Relaxed point defects in HgIn2O4 (Fd-3m)

Each is one defect in a periodic cell, named by the atoms that it adds and removes. Nearby atoms may have rearranged, and its site needn't be the most stable one. Unless it was free, the lattice is the bulk crystal's, which may come from another functional.

Hg in place of one In atom (Hg13In23O48, charge -1), relaxed in r2SCAN+rVV10:
84
Lattice="-9.2482 -4.6241 4.6241 -4.6241 4.6241 9.2482 -4.6241 9.2482 -4.6241" pbc="T T T"
In -4.6 6.956 -2.286
O -6.789 7.087 -2.165
O -11.39 4.505 -0.155
O -4.775 7.094 -0.109
O -6.812 9.108 -0.138
In -2.309 2.308 -0.001
In -9.225 4.625 -0.023
In -6.937 6.938 0.001
O -4.479 2.165 0.144
O -7.061 4.767 0.136
O -9.099 6.781 0.114
Hg -12.73 5.742 1.141
Hg -8.107 1.159 1.155
Hg -8.101 10.416 1.192
O -9.094 4.744 2.141
O -4.485 0.14 2.173
O -11.668 2.205 2.204
O -2.451 2.175 2.171
O -7.081 6.787 2.167
In -11.539 0.022 2.331
In -2.314 0.004 2.317
In -4.622 2.312 2.308
In -6.931 4.621 2.305
In -9.268 6.916 2.293
O -9.44 9.05 2.28
O -6.791 2.449 2.447
O -4.759 4.483 2.444
O -11.449 7.048 2.423
O -9.363 -0.15 2.469
O -14.024 4.505 2.485
Hg -5.781 -1.16 3.483
Hg -10.385 3.509 3.488
Hg -5.818 8.083 3.474
O -9.448 6.896 4.428
O -11.596 9.052 4.429
O -9.387 -2.18 4.477
O -11.396 -0.15 4.507
O -4.761 2.458 4.473
O -6.787 4.482 4.476
In -9.241 -0.002 4.624
In -6.931 2.315 4.62
In -4.618 4.625 4.616
In -11.584 6.918 4.603
Hg -9.248 9.243 4.636
O -7.086 0.149 4.744
In -13.898 4.626 4.651
O -9.101 2.178 4.765
O -11.732 4.745 4.777
O -13.76 6.781 4.776
O -6.898 9.447 4.823
O -9.05 11.596 4.826
Hg -12.711 1.16 5.757
Hg -8.09 5.81 5.779
Hg -12.681 10.416 5.778
O -9.123 0.149 6.779
O -7.079 2.174 6.786
O -13.733 4.765 6.814
O -4.478 4.766 6.786
O -11.705 6.787 6.791
In -6.946 -0.016 6.921
In -9.246 2.315 6.935
In -11.563 4.621 6.939
In -13.872 6.935 6.938
O -9.047 9.448 6.985
O -11.419 2.449 7.076
O -9.391 4.482 7.08
O -16.038 7.084 7.083
O -6.785 7.078 7.081
O -14.01 9.106 7.061
Hg -10.383 -1.16 8.086
Hg -5.771 3.437 8.093
Hg -10.401 8.081 8.06
O -9.393 2.457 9.105
O -11.42 4.483 9.11
O -13.985 7.092 9.1
In -11.557 2.311 9.245
In -9.248 4.623 9.25
In -16.163 6.957 9.271
O -11.695 0.139 9.382
O -13.722 2.167 9.385
O -7.079 4.766 9.392
O -11.695 2.172 11.415
In -11.554 0.001 11.554
In -13.867 2.309 11.555

In in place of one O atom (Hg12In25O47, charge +3), loosely relaxed in r2SCAN+rVV10:
84
Lattice="-9.2482 -4.6241 4.6241 -4.6241 4.6241 9.2482 -4.6241 9.2482 -4.6241" pbc="T T T"
In -4.553 6.982 -2.222
In -6.931 9.304 -2.247
O -6.709 7.161 -2.118
O -4.694 7.185 -0.095
O -6.724 9.188 -0.101
In -2.355 2.329 -0.01
O -4.487 2.12 0.136
O -11.441 4.654 0.059
In -9.18 4.716 0.063
In -6.851 7.004 0.057
O -7.033 4.847 0.192
O -9.046 6.888 0.241
Hg -8.072 1.124 1.107
Hg -8.019 10.514 1.176
In -12.036 5.917 1.825
O -4.456 0.122 2.167
O -11.659 2.203 2.227
O -2.462 2.188 2.177
O -9.12 4.89 2.247
O -6.927 6.825 2.232
In -4.641 2.284 2.3
In -6.907 4.637 2.346
O -6.81 2.464 2.413
O -4.747 4.449 2.431
In -9.004 7.049 2.4
O -9.451 9.141 2.44
O -9.4 -0.117 2.46
O -13.798 4.65 2.484
Hg -5.721 -1.179 3.451
Hg -10.352 3.468 3.541
Hg -5.695 8.196 3.564
O -11.436 9.114 4.438
O -9.368 -2.288 4.499
O -11.426 -0.158 4.472
In -6.994 2.229 4.523
O -4.804 2.434 4.506
O -6.774 4.429 4.524
O -9.385 7.177 4.491
In -9.269 -0.065 4.626
In -4.581 4.625 4.556
In -9.272 9.399 4.611
Hg -9.298 -4.557 4.726
In -13.821 4.712 4.716
O -7.097 0.057 4.767
O -9.135 2.109 4.765
O -11.637 4.885 4.774
O -13.642 6.885 4.849
O -7.111 9.467 4.756
O -9.072 11.614 4.801
In -11.477 7.034 4.888
Hg -12.72 1.135 5.771
Hg -8.097 5.766 5.782
Hg -12.661 10.53 5.828
O -7.22 2.032 6.75
O -9.129 0.053 6.788
O -4.416 4.8 6.816
O -9.123 9.46 6.773
In -6.987 -0.07 6.914
In -9.358 2.239 6.922
O -13.688 4.851 6.862
In -6.948 9.257 6.927
In -11.528 4.642 6.99
O -11.652 6.827 6.965
In -13.825 7.008 7.037
In -16.082 9.321 6.958
O -11.476 2.468 7.087
O -9.362 4.429 7.067
O -6.795 7.085 7.06
O -16.012 7.175 7.162
O -13.956 9.194 7.16
Hg -5.856 3.377 7.275
Hg -10.428 -1.217 8.151
Hg -10.31 8.19 8.206
O -9.383 2.409 9.094
O -11.376 4.46 9.142
In -9.196 4.575 9.24
O -13.991 7.189 9.195
In -11.555 2.31 9.261
In -16.118 6.995 9.327
O -11.689 0.137 9.425
O -13.725 2.148 9.395
O -7.007 4.754 9.408
O -11.708 2.191 11.437
In -13.873 2.383 11.528

In in place of one O atom (Hg12In25O47, charge +5), loosely relaxed in r2SCAN+rVV10:
84
Lattice="-9.2482 -4.6241 4.6241 -4.6241 4.6241 9.2482 -4.6241 9.2482 -4.6241" pbc="T T T"
In -4.707 6.821 -2.18
In -6.902 9.284 -2.205
O -6.897 7.094 -2.1
O -11.463 4.77 -0.154
O -4.835 7.073 -0.05
In -2.23 2.358 0.025
O -6.823 9.122 -0.047
O -4.376 2.225 0.113
In -9.246 4.587 0.094
In -7.009 6.979 0.052
O -7.141 4.838 0.174
O -9.406 6.812 0.31
Hg -13.468 5.073 0.806
Hg -8.061 1.168 1.106
Hg -8.155 10.409 1.195
O -4.324 0.342 2.079
O -11.766 2.177 2.228
O -2.338 2.204 2.173
O -7.037 6.808 2.2
In -11.564 0.007 2.345
In -4.517 2.463 2.27
In -6.91 4.619 2.319
O -9.121 4.788 2.259
Hg -5.707 -0.996 2.368
O -6.711 2.437 2.403
O -9.362 -0.137 2.45
O -4.739 4.559 2.45
In -9.088 6.916 2.478
O -9.49 9.023 2.508
O -14.035 4.367 2.64
Hg -10.472 3.463 3.532
Hg -5.793 8.125 3.546
O -9.072 -2.177 4.441
O -11.339 -0.147 4.509
In -6.862 2.296 4.539
O -4.719 2.461 4.461
O -6.747 4.484 4.47
O -9.502 7.06 4.53
O -11.49 9.045 4.485
In -6.845 -2.233 4.55
In -9.23 0.073 4.611
In -4.591 4.642 4.607
O -8.997 2.18 4.697
In -9.294 9.246 4.692
In -13.882 4.599 4.781
O -11.71 4.827 4.814
O -7.142 9.363 4.805
O -7.024 -0.13 4.857
O -13.729 6.792 4.873
In -11.589 6.962 4.922
O -9.163 11.45 4.851
Hg -12.698 1.182 5.732
Hg -7.987 5.786 5.732
Hg -12.794 10.408 5.84
O -7.039 2.25 6.7
O -9.054 0.179 6.794
In -9.216 2.383 6.848
O -4.437 4.819 6.787
O -9.128 9.336 6.836
O -13.704 4.762 6.913
In -16.172 9.142 6.862
In -6.941 0.198 7.032
O -11.356 2.481 6.983
O -9.363 4.536 6.997
In -11.543 4.64 7.004
O -11.746 6.801 7.011
In -13.918 6.902 7.066
O -6.772 7.079 7.118
O -16.103 7.044 7.194
O -14.041 9.091 7.163
Hg -5.735 3.435 7.996
Hg -10.289 -1.166 8.119
Hg -10.411 8.134 8.241
In -11.509 2.259 9.082
O -9.315 2.512 9.069
In -9.064 4.724 9.075
O -11.29 4.44 9.185
O -14.117 7.1 9.227
In -16.24 6.902 9.333
O -11.647 0.161 9.381
O -13.632 2.189 9.352
O -6.891 4.81 9.431
In -13.924 2.354 11.441
O -11.699 2.142 11.591

In in place of one O atom (Hg12In25O47, charge +4, atomic moments summing to 0.7 μB), loosely relaxed in r2SCAN+rVV10:
84
Lattice="-9.2482 -4.6241 4.6241 -4.6241 4.6241 9.2482 -4.6241 9.2482 -4.6241" pbc="T T T"
In -4.543 6.954 -2.204
O -6.699 7.165 -2.118
O -4.693 7.191 -0.088
O -6.733 9.188 -0.103
In -2.348 2.323 0.016
O -11.432 4.632 0.044
In -9.182 4.723 0.041
Hg -0.125 -0.017 0.078
O -4.485 2.131 0.133
In -6.849 7.005 0.059
O -7.052 4.852 0.199
O -9.055 6.899 0.248
Hg -8.091 1.106 1.099
Hg -8.017 10.547 1.146
In -12.002 5.648 1.829
O -4.489 0.137 2.162
O -11.645 2.2 2.233
O -2.477 2.184 2.197
O -9.232 4.935 2.236
O -6.925 6.82 2.234
In -11.543 0.004 2.33
In -4.662 2.297 2.29
In -6.942 4.639 2.346
In -2.349 0.052 2.386
O -6.842 2.475 2.403
O -4.776 4.458 2.407
In -8.982 7.088 2.398
O -9.371 -0.13 2.5
O -13.782 4.636 2.485
O -9.436 9.168 2.456
Hg -5.724 -1.176 3.443
Hg -10.322 3.412 3.583
Hg -5.676 8.199 3.554
O -9.327 -2.35 4.546
O -11.393 -0.174 4.5
In -7.007 2.223 4.503
O -4.821 2.455 4.501
O -6.798 4.438 4.513
In -4.587 4.655 4.517
O -9.39 7.178 4.484
O -11.418 9.137 4.455
In -9.248 9.394 4.637
In -9.238 -0.113 4.667
In -13.832 4.722 4.711
O -11.639 4.923 4.692
O -7.071 0.047 4.812
O -9.131 2.067 4.78
O -13.631 6.895 4.835
O -7.089 9.446 4.778
O -9.048 11.601 4.827
In -11.476 7.067 4.909
Hg -12.718 1.123 5.761
Hg -8.086 5.796 5.801
Hg -12.678 10.567 5.829
O -7.235 2.09 6.75
O -9.087 0.047 6.823
O -4.395 4.813 6.796
O -13.683 4.856 6.845
O -9.098 9.439 6.797
In -9.37 2.242 6.926
In -16.076 9.316 6.925
In -6.952 0.029 6.953
O -9.374 4.44 7.044
In -11.531 4.648 6.968
O -11.651 6.826 6.968
In -13.822 7.011 7.032
O -11.483 2.477 7.07
O -6.767 7.073 7.088
O -13.954 9.196 7.143
Hg -5.859 3.438 7.153
O -16.011 7.175 7.16
Hg -10.441 -1.215 8.15
Hg -10.323 8.189 8.222
O -9.392 2.424 9.088
O -11.387 4.47 9.121
In -9.215 4.593 9.227
O -13.986 7.192 9.189
In -11.563 2.324 9.255
In -16.104 6.968 9.325
O -11.697 0.15 9.399
O -13.728 2.163 9.403
O -7.039 4.76 9.431
O -11.693 2.185 11.432
In -13.848 2.378 11.548

In in place of one Hg atom (Hg11In25O48, charge +1), relaxed in r2SCAN+rVV10:
84
Lattice="-9.2482 -4.6241 4.6241 -4.6241 4.6241 9.2482 -4.6241 9.2482 -4.6241" pbc="T T T"
In -4.613 6.93 -2.323
O -6.768 7.097 -2.186
O -4.751 7.1 -0.172
O -6.77 9.118 -0.17
O -11.505 4.567 -0.051
In -2.305 2.302 0.002
In -9.246 4.63 0.007
In -6.929 6.942 -0.009
O -4.472 2.169 0.137
O -7.076 4.774 0.134
O -9.11 6.797 0.134
Hg -8.095 1.158 1.156
In -12.713 5.779 1.155
Hg -8.089 10.405 1.154
O -4.467 0.149 2.158
O -11.698 2.173 2.171
O -2.435 2.169 2.164
O -9.117 4.766 2.168
O -7.078 6.798 2.157
In -2.3 0.007 2.296
In -4.618 2.318 2.306
In -6.932 4.625 2.307
In -9.248 6.928 2.3
O -6.793 2.453 2.448
O -4.759 4.485 2.449
O -13.92 4.566 2.362
O -11.504 6.987 2.364
O -9.41 9.083 2.439
O -9.38 -0.166 2.476
Hg -5.753 -1.137 3.44
Hg -10.38 3.444 3.486
Hg -5.774 8.081 3.464
O -11.392 -0.167 4.488
O -4.76 2.45 4.48
O -6.796 4.482 4.48
O -9.414 7.065 4.456
O -11.428 9.084 4.457
O -9.299 -2.263 4.57
In -9.238 -0.011 4.631
In -6.933 2.305 4.615
In -13.863 4.631 4.619
In -4.629 4.625 4.626
In -11.569 6.929 4.621
In -9.25 9.239 4.616
O -11.702 4.767 4.749
O -7.075 0.123 4.76
O -9.1 2.157 4.769
O -13.734 6.798 4.759
O -7.081 9.383 4.766
O -9.107 11.42 4.761
Hg -12.712 1.159 5.772
Hg -8.091 5.784 5.777
Hg -12.716 10.403 5.779
O -9.107 0.123 6.794
O -7.085 2.156 6.783
O -13.736 4.772 6.79
O -4.485 4.764 6.81
O -11.712 6.797 6.791
O -9.102 9.381 6.787
In -6.945 -0.011 6.923
In -9.253 2.305 6.936
In -11.563 4.624 6.933
In -13.88 6.938 6.941
In -6.93 9.239 6.937
O -11.42 2.452 7.075
O -9.39 4.482 7.07
O -16.055 7.098 7.101
O -6.771 7.064 7.097
O -14.037 9.116 7.101
Hg -10.434 -1.14 8.113
Hg -5.801 3.438 8.066
Hg -10.405 8.08 8.092
O -9.387 2.45 9.108
O -11.421 4.485 9.107
O -14.04 7.1 9.118
In -9.245 4.625 9.238
In -11.562 2.318 9.251
In -16.191 6.932 9.256
O -11.709 0.149 9.402
O -13.73 2.17 9.396
O -7.06 4.763 9.383
O -11.703 2.17 11.434
In -11.571 0.008 11.569
In -13.865 2.304 11.564
